RaAl2H6 (R3m)

This crystal was derived from RaB2H6 (R3m; itself a constructed crystal) by replacing B by Al.

r2SCAN: meta-GGA DFT, gave the structure
HSE06: hybrid DFT, at the r2SCAN geometry
PBEsol: plane-wave DFT, relaxed for itself
PET-MAD-S 1.6: machine-learned potential, relaxed for itself

Computing times, on virtual CPUs of a shared AMD EPYC server
Method | k-points | One run
r2SCAN | 7×7×7 | 60 s on 1 CPU
PBEsol | 7×7×7 | 33 s on 1 CPU
r2SCAN+SOC | 7×7×7 | 1.8 min on 1 CPU
HSE06 | 3×3×3 | 48 s on 1 CPU
DD-RSH-CAM | 4×4×4 | 1.7 min on 1 CPU
PET-MAD-S 1.6 | n/a | under 1 s on 1 CPU
One run is the wall time to compute the 9-atom cell from scratch, at fixed geometry with those k-points, plus any analysis of its bands, orbitals and charges, which differs between methods. One run of DD-RSH-CAM leaves out the run for its permittivity. Semilocal runs correct the energies, forces and stresses of HSE06 for a coarse k-mesh, and a single run's time leaves them out.

The cell's proportions changed by 24% as it relaxed. Spin-orbit coupling is left out of the properties listed below, though the crystal holds Ra. The HSE06 k-mesh is coarse, which can put its gap about 0.05 eV off.

The crystal is trigonal (R3m). Its primitive cell in extended XYZ format, in Å:
9
Lattice="2.7418 1.583 6.3186 -2.7418 1.583 6.3186 0 -3.166 6.3186" pbc="T T T"
H -1.36 0.785 10.926
H 1.36 0.785 10.926
H 0 -1.57 10.926
H 1.394 -0.805 8.175
H -1.394 -0.805 8.175
H 0 1.61 8.175
Al 0 0 14.022
Al 0 0 11.34
Ra 0 0 0.074

Property | r2SCAN | HSE06 | PBEsol | PET-MAD-S 1.6
Band gap (eV) | 2.42 | 2.77 | 1.75 | n/a
Formation energy (eV/atom) | −0.081 | n/a | −0.015 | −0.055
Volume per atom (Å³) | 18.28 | n/a | 16.60 | 19.02
Harmonic-mean electron mass (m_e) | 0.634 | 0.602 | 0.521 | n/a
Harmonic-mean hole mass (m_e) | n/a | n/a | 0.95 | n/a
Long-wavelength refractive index | 1.88 | n/a | 2.12 | n/a
Highest TO phonon at Γ (cm⁻¹) | 1778 | n/a | 1699 | 1761

In r2SCAN the gap is direct; the valence edge is mainly Al p and H s. The hybrid DD-RSH-CAM in a DFT program disagrees on the band gap, giving 3.78 eV.

At 0 K, r2SCAN finds it unstable, with imaginary vibration at the zone centre (down to 383i cm⁻¹).